Relaxed surfaces of Y2Si2O7 (Fd-3m)

Miller indices refer to the conventional cell with roughly a = 9.6 Å. A slab's termination, or an adsorbate's site, needn't be the most stable one. Unless it was free, the lattice is the bulk crystal's, which may come from another functional.

A (110) slab (56 O, 16 Si and 16 Y atoms), relaxed in r2SCAN:
88
Lattice="6.7984 0 0 0 9.6143 0 0 0 28.8967" pbc="T T F"
O 3.779 6.558 7.374
O 6.419 6.558 7.374
Y 1.7 7.789 7.63
Si 5.099 7.477 7.978
O 3.792 8.808 8.167
O 6.406 8.808 8.167
O 5.099 3.8 9.013
Y 3.406 5.027 9.136
Y 6.791 5.027 9.136
O 1.7 6.392 9.181
O 1.7 3.525 9.335
O 1.7 9.237 9.342
O 5.099 6.797 9.531
Si 3.496 0.056 9.603
Si 6.701 0.056 9.603
O 5.099 0.737 9.609
O 0.393 1.447 10.511
O 3.006 1.447 10.511
Y 5.099 2.638 10.809
O 3.734 8.536 10.831
O 6.463 8.536 10.831
Si 1.7 2.71 10.901
Y 1.7 7.231 11.133
Si 5.099 7.305 11.215
O 0.347 3.776 11.414
O 3.052 3.776 11.414
O 3.774 6.147 11.474
O 6.424 6.147 11.474
O 5.099 1.418 12.61
O 1.7 1.893 12.7
Si 3.404 4.937 12.742
Si 6.794 4.937 12.742
Y 0.012 0.207 12.805
Y 3.387 0.207 12.805
O 5.099 4.318 12.771
O 1.7 5.609 12.764
O 5.099 8.015 12.822
O 1.7 8.561 12.765
O 0.379 3.766 14.052
O 3.02 3.766 14.052
O 3.768 6.169 14.101
O 6.43 6.169 14.101
Si 1.7 2.552 14.395
Y 5.099 2.602 14.363
Y 1.7 7.409 14.534
Si 5.099 7.359 14.502
O 0.368 1.362 14.795
O 3.031 1.362 14.795
O 3.778 8.573 14.845
O 6.42 8.573 14.845
O 5.099 0.802 16.132
O 1.7 3.208 16.075
O 5.099 3.754 16.131
Y 3.411 5.014 16.092
Y 6.786 5.014 16.092
O 1.7 9.126 16.125
Si 0.004 0.13 16.155
Si 3.395 0.13 16.155
O 5.099 6.7 16.197
O 1.7 6.226 16.287
O 0.375 1.339 17.422
O 3.025 1.339 17.422
O 3.746 8.583 17.483
O 6.451 8.583 17.483
Si 1.7 2.498 17.682
Y 5.099 2.424 17.764
Si 5.099 7.517 17.996
O 0.335 3.729 18.065
O 3.064 3.729 18.065
Y 1.7 7.446 18.088
O 3.792 6.254 18.386
O 6.406 6.254 18.386
Si 0.097 4.863 19.294
Si 3.302 4.863 19.294
O 1.7 5.544 19.288
O 1.7 1.99 19.366
O 5.099 4.43 19.554
O 5.099 8.332 19.562
O 5.099 1.585 19.715
Y 0.007 0.22 19.761
Y 3.392 0.22 19.761
O 1.7 8.607 19.884
O 0.392 4.001 20.729
O 3.007 4.001 20.729
Si 1.7 2.67 20.919
Y 5.099 2.982 21.266
O 0.379 1.751 21.523
O 3.02 1.751 21.523

A (110) slab (56 O, 16 Si and 16 Y atoms), relaxed in r2SCAN with the first 30 atoms held:
88
Lattice="6.7984 0 0 0 9.6143 0 0 0 27.5747" pbc="T T F"
Si 1.7 2.404 11.427
Y 5.099 2.404 11.427
Y 1.7 7.211 11.427
Si 5.099 7.211 11.427
O 0.378 1.202 11.804
O 3.022 1.202 11.804
O 3.777 8.413 11.804
O 6.421 8.413 11.804
Si 0 0 13.126
Si 3.399 0 13.126
O 5.099 0.668 13.126
O 1.7 3.071 13.126
O 5.099 3.605 13.126
Y 0 4.807 13.126
Y 3.399 4.807 13.126
O 1.7 6.009 13.126
O 5.099 6.543 13.126
O 1.7 8.947 13.126
O 0.378 1.202 14.448
O 3.022 1.202 14.448
O 3.777 8.413 14.448
O 6.421 8.413 14.448
Si 1.7 2.404 14.826
Y 5.099 2.404 14.826
Y 1.7 7.211 14.826
Si 5.099 7.211 14.826
O 0.378 3.605 15.204
O 3.022 3.605 15.204
O 3.777 6.009 15.204
O 6.421 6.009 15.204
O 0.399 1.516 7.63
O 3.001 1.516 7.63
O 3.798 8.098 7.63
O 6.4 8.098 7.63
Y 5.099 2.755 7.966
Y 1.7 6.86 7.966
Si 1.7 2.45 8.293
Si 5.099 7.164 8.293
O 0.438 3.674 8.515
O 2.961 3.674 8.515
O 3.838 5.94 8.515
O 6.36 5.94 8.515
Y 0 0 9.247
Y 3.399 0 9.247
O 5.099 1.324 9.524
O 1.7 8.29 9.524
O 1.7 1.705 9.813
O 5.099 4.105 9.805
Si 0 4.807 9.762
Si 3.399 4.807 9.762
O 1.7 5.51 9.805
O 5.099 7.909 9.813
O 0.39 3.625 11.11
O 3.009 3.625 11.11
O 3.789 5.989 11.11
O 6.408 5.989 11.11
Y 0 0 16.378
Y 3.399 0 16.378
O 5.099 4.153 16.526
Si 0 4.807 16.456
Si 3.399 4.807 16.456
O 1.7 5.461 16.526
O 5.099 1.219 16.629
O 1.7 1.751 16.573
O 5.099 7.864 16.573
O 1.7 8.395 16.629
O 0.343 3.633 17.801
O 3.056 3.633 17.801
O 3.742 5.981 17.801
O 6.455 5.981 17.801
Si 1.7 2.584 18.212
Si 5.099 7.031 18.212
Y 5.099 2.536 18.309
Y 1.7 7.079 18.309
O 0.305 1.284 18.627
O 3.094 1.284 18.627
O 3.704 8.33 18.627
O 6.494 8.33 18.627
Si 0 0 19.581
Si 3.399 0 19.581
O 1.7 3.216 19.8
O 5.099 6.398 19.8
Y 0 4.807 19.869
Y 3.399 4.807 19.869
O 5.099 0.349 20.088
O 1.7 9.266 20.088
O 5.099 3.542 20.192
O 1.7 6.072 20.192

A (100) slab (42 O, 12 Si and 12 Y atoms), relaxed in r2SCAN:
66
Lattice="6.7984 0 0 0 6.7984 0 0 0 29.7215" pbc="T T F"
O 0.863 4.87 6.449
O 3.672 4.651 6.619
Si 2.265 5.162 7.087
Y 5.708 4.702 7.548
O 2.278 6.179 8.303
O 5.741 6.533 8.617
O 0.109 3.226 8.767
Y 0.789 1.011 9.136
O 2.86 1.973 9.103
O 4.655 3.631 9.442
Y 3.888 0.1 9.928
Si 6.158 3.402 10.218
Si 3.239 3.149 10.296
O 1.661 3.347 10.805
O 1.695 0.077 10.881
O 6.225 1.967 11.023
O 6.216 4.644 11.274
O 3.613 4.698 11.296
O 3.727 1.984 11.397
O 4.898 6.749 11.918
Y 1.516 5.115 12.198
Y 1.51 1.587 12.431
Si 4.902 5.097 12.499
Si 4.901 1.566 12.601
O 4.962 3.331 13.145
O 6.272 1.27 13.607
O 1.528 3.404 13.55
O 6.245 5.441 13.635
O 3.604 1.27 13.734
O 3.617 5.423 13.69
O 1.537 6.751 14.142
Y 3.225 3.428 14.846
Y 6.624 3.428 14.834
Si 6.636 6.72 14.822
Si 3.237 6.72 14.859
O 4.936 6.751 15.539
O 0.204 1.27 15.947
O 0.218 5.423 15.991
O 2.846 5.441 16.046
O 2.873 1.27 16.073
O 4.927 3.404 16.13
O 1.562 3.331 16.536
Si 1.502 1.566 17.08
Y 4.909 1.587 17.25
Si 1.503 5.097 17.182
Y 4.915 5.115 17.483
O 1.499 6.749 17.763
O 0.327 1.984 18.284
O 2.817 4.644 18.406
O 0.214 4.698 18.384
O 2.826 1.967 18.658
O 5.094 0.077 18.8
O 5.06 3.347 18.876
Si 6.638 3.149 19.385
Si 2.758 3.402 19.463
Y 0.489 0.1 19.753
O 1.256 3.631 20.239
Y 4.188 1.011 20.545
O 6.259 1.973 20.578
O 3.508 3.226 20.914
O 2.342 6.533 21.064
O 5.677 6.179 21.378
Y 2.308 4.702 22.132
Si 5.665 5.162 22.593
O 0.273 4.651 23.061
O 4.263 4.87 23.232
